Relaxed crystal structures

HfTi2C (Cmmm), relaxed in r2SCAN:
{"group": "Cmmm", "cell": {"a": 4.618, "b": 8.758, "c": 3.089}, "sites": [["Hf", "2a", 0, 0, 0], ["Ti", "4j", 0, 0.3387, 0.5], ["C", "2b", 0.5, 0, 0]]}
